Relaxed point defects in Ba2Y2O5 (C2/m)

Each is one defect in a periodic cell, named by the atoms that it adds and removes. Nearby atoms may have rearranged, and its site needn't be the most stable one. Unless it was free, the lattice is the bulk crystal's, which may come from another functional.

One interstitial F atom (Ba16FO40Y16, charge -1), relaxed in r2SCAN:
73
Lattice="3.9297 -8.5982 -5.8923 -3.9297 -8.5982 5.8923 -12.3456 0 0.0025" pbc="T T T"
Ba -3.922 -8.605 -5.766
O -4.688 -10.742 -4.275
O -4.692 -6.431 -4.269
O 1.539 -8.461 -4.248
O -7.968 -10.749 -3.638
O -1.815 -8.591 -3.627
O -7.962 -6.465 -3.613
Y -2.373 -10.751 -3.466
Y -8.628 -8.591 -3.451
Y -2.456 -6.455 -3.463
Y 0.26 -12.858 -2.469
Y 0.257 -8.641 -2.474
Y -5.886 -10.752 -2.444
Y -5.91 -6.452 -2.426
Y 0.25 -4.317 -2.42
O -0.385 -6.481 -2.254
O -6.572 -4.317 -2.279
O -6.554 -12.891 -2.245
O -6.554 -8.608 -2.247
O -0.454 -10.748 -2.001
O -9.853 -12.866 -1.605
O -3.66 -10.751 -1.633
O -9.856 -8.64 -1.605
O -3.678 -6.466 -1.625
O -9.862 -4.321 -1.614
O -6.326 -2.152 -0.158
Ba -10.643 -15.031 -0.128
Ba -4.469 -12.905 -0.136
Ba -10.682 -10.753 -0.098
Ba -4.473 -8.596 -0.129
Ba -10.645 -6.467 -0.125
Ba -4.463 -4.256 -0.141
Ba -10.65 -2.156 -0.135
O -6.155 -15.044 0.002
O -6.121 -10.75 0.023
O -6.154 -6.453 0.003
O -12.322 -4.306 -0.001
Ba -1.679 -15.033 0.123
O -12.308 -12.926 0.076
Ba -7.846 -12.879 0.139
O -12.305 -8.575 0.084
Ba -7.842 -8.617 0.138
Ba -1.677 -6.463 0.126
Ba -7.857 -4.293 0.131
Ba -1.72 -10.748 0.217
Ba -1.692 -2.151 0.19
F -4.044 -2.149 1.366
O -2.471 -12.918 1.63
O -8.616 -10.744 1.595
O -2.471 -8.574 1.629
O -8.622 -6.465 1.623
O -2.389 -4.432 1.645
O -5.726 -12.907 2.27
O -11.933 -10.751 2.296
O -5.728 -8.594 2.274
O -11.892 -6.438 2.283
O -5.741 -4.312 2.264
Y -12.556 -12.917 2.437
Y -6.373 -10.75 2.443
Y -12.556 -8.583 2.44
Y -6.386 -6.446 2.429
Y -12.556 -4.31 2.44
Y -9.874 -10.751 3.449
Y -3.679 -8.582 3.471
Y -9.84 -6.448 3.465
O -4.317 -10.748 3.631
O -10.499 -8.584 3.61
O -4.315 -6.419 3.638
O -7.617 -10.752 4.238
O -13.793 -8.591 4.281
O -7.607 -6.446 4.267
Ba -8.398 -8.644 5.752
O -16.249 -8.596 5.894

One interstitial F atom (Ba16FO40Y16, charge +1), loosely relaxed in r2SCAN:
73
Lattice="3.9297 -8.5982 -5.8923 -3.9297 -8.5982 5.8923 -12.3456 0 0.0025" pbc="T T T"
F -8.331 -8.583 -5.848
Ba -4.045 -8.591 -5.751
O -4.778 -10.73 -4.234
O 1.499 -8.585 -4.248
O -4.773 -6.438 -4.235
O -8.113 -10.735 -3.574
O -1.868 -8.588 -3.605
O -8.11 -6.441 -3.575
Y -2.528 -10.735 -3.445
Y -2.532 -6.442 -3.442
Y -8.711 -8.588 -3.286
Y 0.16 -12.9 -2.41
Y -5.986 -10.737 -2.38
Y 0.182 -8.587 -2.42
Y -5.989 -6.435 -2.383
Y 0.159 -4.278 -2.411
O -0.454 -10.734 -2.259
O -0.452 -6.44 -2.258
O -6.656 -12.877 -2.229
O -6.66 -8.587 -2.202
O -6.657 -4.295 -2.228
O -9.927 -12.9 -1.567
O -3.752 -10.753 -1.602
O -3.753 -6.433 -1.603
O -9.927 -4.284 -1.568
O -9.917 -8.589 -1.534
Ba -4.526 -8.59 -0.159
Ba -4.537 -12.877 -0.11
Ba -10.674 -10.751 -0.128
Ba -10.673 -6.427 -0.126
Ba -4.538 -4.302 -0.112
O -6.228 -15.04 0.033
Ba -10.749 -14.833 0.025
O -0.092 -12.862 0.025
O -6.212 -10.741 0.029
O -0.026 -8.587 0.013
O -6.216 -6.437 0.018
O -0.092 -4.318 0.028
Ba -10.753 -2.349 0.028
O -6.225 -2.138 0.042
Ba -1.732 -10.74 0.133
Ba -1.734 -6.436 0.13
Ba -1.78 -14.987 0.218
Ba -7.878 -12.873 0.18
Ba -7.891 -8.588 0.233
Ba -7.879 -4.3 0.181
Ba -1.782 -2.188 0.221
O -2.528 -8.584 1.572
O -2.534 -12.862 1.657
O -8.668 -10.737 1.669
O -8.667 -6.43 1.671
O -2.534 -4.309 1.657
O -11.897 -10.753 2.219
O -11.902 -6.425 2.224
O -5.791 -12.875 2.298
Y -12.536 -8.59 2.347
O -5.742 -8.589 2.269
O -5.792 -4.306 2.299
Y -12.641 -12.848 2.497
Y -6.443 -10.734 2.495
Y -6.446 -6.445 2.498
Y -12.644 -4.327 2.497
Y -3.7 -8.589 3.362
Y -9.914 -10.744 3.482
Y -9.918 -6.432 3.486
O -10.569 -8.588 3.642
O -4.419 -10.704 3.744
O -4.412 -6.472 3.741
O -13.818 -9.338 4.124
O -13.811 -7.858 4.135
O -7.666 -10.735 4.329
O -7.662 -6.451 4.331
Ba -8.486 -8.589 5.79

One interstitial Mg atom (Ba16MgO40Y16, charge +2), loosely relaxed in r2SCAN:
73
Lattice="3.9297 -8.5982 -5.8923 -3.9297 -8.5982 5.8923 -12.3456 0 0.0025" pbc="T T T"
O -8.368 -8.559 -5.853
Ba -3.924 -8.57 -5.746
O -4.7 -10.744 -4.272
O -4.72 -6.396 -4.285
O 1.482 -9.009 -4.18
O -8.214 -10.749 -3.65
O -1.832 -8.603 -3.572
O -7.981 -6.419 -3.633
Y -2.506 -10.749 -3.48
Y -8.554 -8.551 -3.522
Y -2.501 -6.406 -3.476
Mg 1.951 -10.749 -2.956
Y 0.264 -4.308 -2.489
Y 0.144 -12.951 -2.374
Y -5.909 -10.749 -2.423
Y 0.145 -8.547 -2.375
Y -5.91 -6.407 -2.422
O -6.579 -12.896 -2.324
O -6.578 -8.6 -2.324
O -0.429 -6.416 -2.269
O -0.171 -10.749 -2.247
O -6.598 -4.284 -2.233
O -9.893 -12.498 -1.719
O -9.893 -9.009 -1.721
O -3.707 -10.752 -1.627
O -3.692 -6.401 -1.613
O -9.889 -4.356 -1.601
Ba -4.487 -12.928 -0.156
Ba -4.487 -8.572 -0.156
Ba -10.592 -2.153 -0.158
Ba -10.643 -15.012 -0.126
Ba -10.644 -6.483 -0.126
Ba -4.447 -4.255 -0.081
Ba -1.584 -2.15 -0.127
O -6.17 -15.05 -0.002
O -0.044 -12.941 -0.048
O -6.193 -10.749 -0.046
O -0.041 -8.556 -0.047
O -6.17 -6.448 -0.001
O -12.3 -4.341 0.04
O -6.15 -2.151 0.036
Ba -1.697 -15.085 0.12
Ba -7.891 -12.857 0.074
Ba -10.753 -10.751 0.115
Ba -7.892 -8.639 0.073
Ba -1.697 -6.412 0.116
Ba -7.854 -4.328 0.147
Ba -1.745 -10.746 0.151
O -2.45 -12.947 1.59
O -8.629 -10.744 1.633
O -2.45 -8.541 1.592
O -8.651 -6.496 1.608
O -2.449 -3.884 1.713
O -5.741 -12.882 2.225
O -5.743 -8.616 2.225
O -11.912 -6.482 2.261
O -5.762 -4.298 2.321
O -12.031 -10.75 2.358
Y -6.418 -10.748 2.378
Y -6.432 -6.493 2.418
Y -12.484 -4.348 2.37
Y -12.603 -12.907 2.478
Y -12.603 -8.592 2.479
Y -3.666 -8.594 3.406
Y -9.851 -10.749 3.503
O -4.237 -10.749 3.522
Y -9.84 -6.492 3.472
O -4.36 -6.484 3.624
O -10.529 -8.615 3.659
O -7.64 -10.754 4.25
O -13.819 -8.55 4.292
O -7.621 -6.507 4.281
Ba -8.378 -8.647 5.813

One interstitial Mg atom (Ba16MgO40Y16), loosely relaxed in r2SCAN:
73
Lattice="3.9297 -8.5982 -5.8923 -3.9297 -8.5982 5.8923 -12.3456 0 0.0025" pbc="T T T"
Ba -3.922 -8.599 -5.79
O -4.695 -10.755 -4.273
O -4.72 -6.459 -4.255
O 1.437 -8.928 -4.14
Mg 0.664 -10.751 -3.886
O -7.971 -10.751 -3.626
O -1.826 -8.598 -3.579
O -8.022 -6.482 -3.635
Y -2.501 -10.752 -3.522
Y -2.507 -6.446 -3.464
Y -8.65 -8.641 -3.431
Y 0.263 -4.297 -2.508
Y -5.929 -10.75 -2.43
Y -5.94 -6.443 -2.414
Y 0.176 -13.049 -2.277
O -6.599 -12.897 -2.261
O -6.599 -8.601 -2.263
Y 0.173 -8.452 -2.283
O -6.614 -4.304 -2.315
O -0.258 -10.754 -2.181
O -0.452 -6.384 -2.229
O -9.888 -4.293 -1.652
O -9.903 -12.975 -1.59
O -3.675 -10.754 -1.634
O -9.901 -8.519 -1.588
O -3.687 -6.436 -1.607
Ba -4.476 -12.918 -0.179
Ba -10.658 -10.736 -0.164
Ba -4.471 -8.584 -0.181
Ba -4.507 -4.187 -0.205
Ba -1.574 -2.157 -0.2
Ba -10.649 -15.127 -0.083
O -6.183 -10.751 -0.053
Ba -10.65 -6.373 -0.087
O -6.327 -2.154 -0.141
Ba -10.595 -2.146 -0.148
O -6.193 -15.067 -0.023
O -0.052 -12.976 -0.023
O -0.047 -8.532 -0.022
O -6.194 -6.438 -0.018
O -0.011 -4.275 0.003
O -0.013 -0.031 0.007
Ba -7.88 -12.931 0.126
Ba -1.718 -10.756 0.142
Ba -7.871 -8.571 0.121
Ba -7.856 -4.311 0.105
Ba -1.735 -15.169 0.176
Ba -1.736 -6.333 0.182
O -8.664 -10.757 1.52
O -2.46 -12.975 1.573
O -2.461 -8.531 1.572
O -8.65 -6.441 1.636
O -2.486 -3.976 1.748
O -5.757 -12.905 2.206
O -11.968 -10.752 2.167
O -5.756 -8.6 2.204
Y -6.423 -10.75 2.303
O -11.955 -6.423 2.258
O -5.754 -4.309 2.305
Y -12.583 -12.926 2.409
Y -12.586 -8.576 2.407
Y -6.433 -6.457 2.426
Y -12.578 -4.259 2.464
Y -9.908 -10.751 3.374
Y -3.667 -8.606 3.381
O -4.251 -10.751 3.452
Y -9.872 -6.459 3.475
O -10.543 -8.597 3.58
O -4.379 -6.518 3.661
O -7.673 -10.747 4.111
O -13.82 -8.603 4.241
O -7.614 -6.467 4.283
Ba -8.433 -8.711 5.684

One interstitial Mg atom (Ba16MgO40Y16, charge +1, atomic moments summing to 0.4 μB), loosely relaxed in r2SCAN:
73
Lattice="3.9297 -8.5982 -5.8923 -3.9297 -8.5982 5.8923 -12.3456 0 0.0025" pbc="T T T"
Ba -3.925 -8.594 -5.796
O -4.694 -10.748 -4.267
O -4.718 -6.463 -4.262
O 1.429 -8.94 -4.158
Mg 0.738 -10.75 -3.839
O -7.982 -10.751 -3.623
O -1.815 -8.603 -3.577
O -8.023 -6.478 -3.638
Y -2.515 -10.75 -3.502
Y -2.508 -6.442 -3.468
Y -8.645 -8.637 -3.434
Y 0.265 -4.298 -2.513
Y -5.936 -10.751 -2.426
Y -5.945 -6.446 -2.425
Y 0.169 -13.054 -2.275
O -6.608 -12.898 -2.265
O -6.609 -8.602 -2.265
Y 0.168 -8.448 -2.278
O -6.611 -4.305 -2.312
O -0.266 -10.752 -2.201
O -0.459 -6.384 -2.232
O -9.911 -12.976 -1.601
O -3.674 -10.756 -1.627
O -9.91 -8.533 -1.6
O -3.694 -6.428 -1.611
O -9.887 -4.293 -1.648
Ba -4.483 -12.925 -0.176
Ba -10.662 -10.749 -0.154
Ba -4.482 -8.579 -0.177
Ba -4.498 -4.206 -0.178
Ba -1.553 -2.153 -0.229
Ba -10.646 -15.13 -0.084
O -6.182 -10.751 -0.051
Ba -10.646 -6.374 -0.087
Ba -10.59 -2.152 -0.136
O -6.305 -2.153 -0.126
O -6.192 -15.073 -0.021
O -0.059 -12.974 -0.027
O -0.057 -8.531 -0.027
O -6.192 -6.429 -0.02
O -0.016 -4.273 0
O -0.017 -0.032 0.002
Ba -7.883 -12.931 0.116
Ba -7.88 -8.567 0.118
Ba -7.856 -4.309 0.095
Ba -1.735 -15.158 0.164
Ba -1.722 -10.751 0.153
Ba -1.735 -6.341 0.163
O -8.663 -10.749 1.527
O -2.463 -12.971 1.568
O -2.463 -8.524 1.568
O -8.649 -6.431 1.631
O -2.497 -3.96 1.734
O -5.757 -12.902 2.207
O -11.959 -10.751 2.178
O -5.756 -8.6 2.207
Y -6.43 -10.75 2.299
O -11.953 -6.426 2.252
O -5.745 -4.301 2.311
Y -12.583 -12.923 2.412
Y -12.584 -8.578 2.409
Y -6.437 -6.461 2.424
Y -12.574 -4.265 2.459
Y -9.895 -10.752 3.381
O -4.251 -10.75 3.437
Y -3.664 -8.606 3.378
Y -9.877 -6.458 3.467
O -10.542 -8.599 3.58
O -4.388 -6.519 3.66
O -7.66 -10.753 4.135
O -13.817 -8.616 4.243
O -7.623 -6.483 4.281
Ba -8.427 -8.697 5.713

One interstitial N atom (Ba16NO40Y16, charge -3), loosely relaxed in r2SCAN:
73
Lattice="3.9297 -8.5982 -5.8923 -3.9297 -8.5982 5.8923 -12.3456 0 0.0025" pbc="T T T"
Ba -3.931 -8.594 -5.73
O -4.718 -10.747 -4.322
O 1.634 -8.301 -4.34
O -4.715 -6.386 -4.3
N 0.064 -10.749 -4.188
O -7.926 -10.75 -3.698
O -1.922 -8.567 -3.667
O -7.918 -6.475 -3.581
Y -2.305 -10.749 -3.456
Y -8.602 -8.576 -3.503
Y -2.445 -6.448 -3.472
Y 0.282 -12.605 -2.725
Y 0.282 -8.893 -2.723
Y -5.862 -10.749 -2.482
Y -5.886 -6.445 -2.424
Y 0.238 -4.362 -2.409
O -0.397 -6.518 -2.311
O -6.556 -4.32 -2.252
O -6.519 -12.883 -2.25
O -6.52 -8.614 -2.25
O -9.865 -12.755 -1.677
O -0.625 -10.748 -1.726
O -9.868 -8.751 -1.678
O -3.714 -10.753 -1.614
O -3.678 -6.478 -1.64
O -9.873 -4.371 -1.59
Ba -10.67 -14.928 -0.198
Ba -10.67 -6.572 -0.197
Ba -10.676 -2.154 -0.199
O -6.318 -2.152 -0.167
Ba -4.484 -12.911 -0.139
Ba -4.486 -8.591 -0.14
Ba -4.45 -4.182 -0.124
O -12.28 -17.143 -0.016
O -6.169 -15.01 -0.007
Ba -10.776 -10.751 -0.05
O -6.168 -6.489 -0.007
O -12.28 -4.359 -0.019
Ba -1.657 -14.951 0.067
Ba -7.873 -12.847 0.107
O -6.142 -10.749 0.05
Ba -7.874 -8.651 0.105
Ba -1.657 -6.548 0.068
Ba -7.861 -4.306 0.161
O -12.253 -12.898 0.273
O -12.254 -8.599 0.278
Ba -1.709 -2.152 0.267
Ba -1.815 -10.746 0.377
O -8.641 -10.745 1.592
O -8.645 -6.509 1.592
O -2.293 -4.594 1.551
O -2.495 -12.952 1.65
O -2.497 -8.538 1.651
O -5.85 -4.335 2.225
O -5.734 -12.897 2.266
O -5.733 -8.604 2.266
O -11.85 -6.427 2.314
O -11.97 -10.75 2.426
Y -6.358 -10.75 2.448
Y -6.376 -6.454 2.42
Y -12.53 -4.325 2.388
Y -12.534 -12.94 2.49
Y -12.536 -8.559 2.492
Y -9.892 -10.75 3.455
Y -3.693 -8.539 3.484
Y -9.816 -6.456 3.467
O -4.283 -10.749 3.573
O -10.485 -8.581 3.639
O -4.325 -6.381 3.58
O -7.624 -10.753 4.213
O -13.804 -8.54 4.305
O -7.608 -6.43 4.251
Ba -8.379 -8.72 5.768

One interstitial N atom (Ba16NO40Y16, charge -1), loosely relaxed in r2SCAN:
73
Lattice="3.9297 -8.5982 -5.8923 -3.9297 -8.5982 5.8923 -12.3456 0 0.0025" pbc="T T T"
O -8.369 -8.553 -5.854
Ba -3.931 -8.559 -5.782
O -4.727 -10.685 -4.287
O 1.446 -8.536 -4.283
O -4.714 -6.43 -4.259
O -1.819 -8.562 -3.653
O -7.957 -10.711 -3.645
O -7.987 -6.437 -3.616
Y -2.495 -10.71 -3.466
Y -8.642 -8.579 -3.463
Y -2.484 -6.437 -3.405
Y 0.304 -12.901 -2.544
Y -5.927 -10.71 -2.432
Y 0.226 -8.58 -2.435
Y -5.951 -6.436 -2.411
Y 0.229 -4.292 -2.437
O -6.564 -12.873 -2.28
O -0.403 -10.733 -2.313
O -6.603 -8.581 -2.241
O -0.449 -6.435 -2.208
O -6.603 -4.291 -2.239
O -9.864 -12.906 -1.661
O -3.715 -10.702 -1.621
O -9.882 -8.605 -1.635
O -3.701 -6.437 -1.572
O -9.88 -4.277 -1.637
Ba -4.492 -12.889 -0.156
Ba -10.66 -10.766 -0.157
Ba -10.66 -2.108 -0.161
Ba -10.658 -15.035 -0.135
Ba -4.507 -8.566 -0.069
Ba -10.703 -6.436 -0.149
O -6.26 -6.438 -0.059
Ba -4.511 -4.307 -0.062
O -6.185 -15.034 -0.026
O -12.297 -12.917 0.033
O -6.187 -10.748 -0.006
O -12.319 -8.601 0.003
O -12.32 -4.275 0.002
O -6.187 -2.121 -0.007
Ba -7.86 -12.909 0.107
Ba -1.671 -10.816 0.066
Ba -7.899 -8.592 0.137
Ba -7.899 -4.277 0.143
Ba -1.673 -2.052 0.066
Ba -1.722 -15.031 0.156
Ba -1.789 -6.438 0.326
O -2.484 -12.925 1.606
O -8.654 -10.778 1.606
O -2.376 -8.862 1.566
O -8.66 -6.434 1.588
O -2.372 -4.005 1.567
O -5.747 -12.909 2.24
O -11.887 -10.763 2.25
O -11.93 -6.438 2.244
O -5.849 -8.634 2.273
O -5.862 -4.24 2.268
Y -12.573 -12.893 2.427
Y -6.424 -10.762 2.426
Y -12.545 -8.633 2.398
Y -6.375 -6.435 2.38
N -3.856 -6.434 2.387
Y -12.543 -4.241 2.394
Y -3.629 -8.569 3.345
Y -9.856 -6.436 3.431
Y -9.855 -10.761 3.461
O -4.33 -10.738 3.582
O -10.495 -8.597 3.612
O -4.481 -6.433 3.771
O -13.791 -8.571 4.236
O -7.644 -10.776 4.271
O -7.643 -6.441 4.26
Ba -8.421 -8.583 5.739

One interstitial N atom (Ba16NO40Y16, charge +1, atomic moments summing to 1.5 μB), loosely relaxed in r2SCAN:
73
Lattice="3.9297 -8.5982 -5.8923 -3.9297 -8.5982 5.8923 -12.3456 0 0.0025" pbc="T T T"
Ba -3.932 -8.543 -5.694
O 1.458 -8.559 -4.295
O -4.711 -6.435 -4.29
O -4.599 -10.746 -4.248
O -1.849 -8.619 -3.658
O -7.981 -10.75 -3.637
O -7.972 -6.442 -3.611
Y -8.657 -8.603 -3.487
Y -2.45 -6.46 -3.457
Y -2.493 -10.75 -3.217
Y 0.238 -12.892 -2.471
Y 0.236 -8.608 -2.473
Y -5.95 -6.484 -2.472
Y -5.94 -10.75 -2.427
Y 0.232 -4.303 -2.398
O -6.581 -12.889 -2.282
O -6.581 -8.61 -2.282
O -0.415 -6.47 -2.273
O -0.437 -10.749 -2.153
O -6.544 -4.274 -2.194
O -9.879 -12.903 -1.649
O -9.879 -8.605 -1.649
O -3.672 -6.589 -1.646
O -9.842 -4.306 -1.571
O -3.716 -10.755 -1.482
Ba -4.377 -4.557 -0.258
Ba -10.651 -15.022 -0.151
Ba -10.672 -10.751 -0.2
Ba -10.651 -6.481 -0.151
Ba -4.481 -12.881 -0.082
Ba -4.481 -8.621 -0.083
Ba -10.662 -2.153 -0.119
O -0.006 -17.186 -0.003
O -6.163 -15.03 -0.012
O -12.326 -12.909 0.033
O -6.183 -10.75 -0.007
O -12.325 -8.591 0.036
O -6.163 -6.471 -0.01
O -0.006 -4.314 -0.004
O -5.983 -2.155 0.04
Ba -1.634 -14.976 0.143
Ba -7.859 -12.888 0.1
Ba -7.859 -8.61 0.1
Ba -1.634 -6.523 0.144
Ba -1.778 -2.15 0.145
Ba -7.862 -4.357 0.198
Ba -1.664 -10.749 0.256
N -4.897 -2.15 0.739
O -8.642 -10.747 1.528
O -8.641 -6.46 1.602
O -2.47 -4.334 1.597
O -2.449 -12.899 1.673
O -2.449 -8.593 1.674
O -5.777 -4.283 2.233
O -5.756 -12.904 2.295
O -11.894 -10.751 2.258
O -5.756 -8.597 2.296
O -11.902 -6.461 2.282
Y -6.379 -10.75 2.425
Y -6.379 -6.441 2.435
Y -12.587 -4.298 2.404
Y -12.558 -12.894 2.485
Y -12.556 -8.607 2.484
Y -9.802 -10.751 3.306
Y -9.88 -6.417 3.42
Y -3.698 -8.599 3.495
O -4.344 -6.431 3.619
O -4.357 -10.75 3.65
O -10.473 -8.627 3.698
O -7.685 -10.754 4.198
O -7.601 -6.318 4.246
O -13.771 -8.605 4.321
Ba -8.308 -8.347 5.632

One interstitial N atom (Ba16NO40Y16, charge -2, atomic moments summing to 0.7 μB), loosely relaxed in r2SCAN:
73
Lattice="3.9297 -8.5982 -5.8923 -3.9297 -8.5982 5.8923 -12.3456 0 0.0025" pbc="T T T"
Ba -3.937 -8.593 -5.74
O -4.716 -10.746 -4.314
O 1.604 -8.305 -4.333
O -4.71 -6.396 -4.293
N 0.087 -10.749 -4.022
O -7.95 -10.75 -3.687
O -1.914 -8.558 -3.659
O -7.926 -6.459 -3.612
Y -2.351 -10.749 -3.465
Y -8.602 -8.569 -3.501
Y -2.461 -6.44 -3.471
Y 0.299 -12.73 -2.643
Y 0.299 -8.768 -2.642
Y -5.88 -10.75 -2.477
Y -5.9 -6.443 -2.429
Y 0.242 -4.341 -2.42
O -6.538 -12.89 -2.258
O -6.539 -8.608 -2.258
O -0.379 -6.511 -2.308
O -6.563 -4.315 -2.246
O -0.6 -10.748 -1.883
O -9.865 -12.805 -1.672
O -9.867 -8.702 -1.674
O -3.71 -10.753 -1.622
O -3.689 -6.452 -1.633
O -9.87 -4.352 -1.609
Ba -10.655 -14.967 -0.179
Ba -10.655 -6.534 -0.179
Ba -10.663 -2.153 -0.184
Ba -4.485 -12.903 -0.142
Ba -10.728 -10.75 -0.075
Ba -4.486 -8.598 -0.141
Ba -4.473 -4.243 -0.105
O -6.282 -2.152 -0.117
O -12.296 -17.167 -0.014
O -6.168 -15.017 -0.005
O -6.149 -10.75 0.04
O -6.169 -6.482 -0.005
O -12.295 -4.333 -0.016
Ba -1.657 -14.952 0.065
Ba -7.866 -12.856 0.111
Ba -7.867 -8.642 0.11
Ba -1.657 -6.545 0.065
O -12.261 -12.884 0.192
O -12.261 -8.614 0.195
Ba -7.867 -4.306 0.153
Ba -1.773 -10.748 0.285
Ba -1.712 -2.151 0.258
O -2.485 -12.917 1.633
O -8.631 -10.746 1.621
O -2.485 -8.575 1.634
O -8.64 -6.499 1.599
O -2.323 -4.59 1.558
O -5.841 -4.343 2.233
O -5.73 -12.893 2.265
O -5.73 -8.607 2.265
O -11.856 -6.443 2.283
O -11.937 -10.75 2.377
Y -6.39 -6.46 2.421
Y -12.531 -4.332 2.392
Y -12.539 -12.921 2.464
Y -6.371 -10.749 2.464
Y -12.539 -8.578 2.465
Y -9.879 -10.75 3.477
Y -3.689 -8.559 3.473
Y -9.829 -6.459 3.463
O -4.307 -10.749 3.618
O -10.491 -8.586 3.646
O -4.308 -6.388 3.584
O -7.608 -10.753 4.276
O -13.801 -8.558 4.285
O -7.617 -6.457 4.26
Ba -8.402 -8.66 5.788
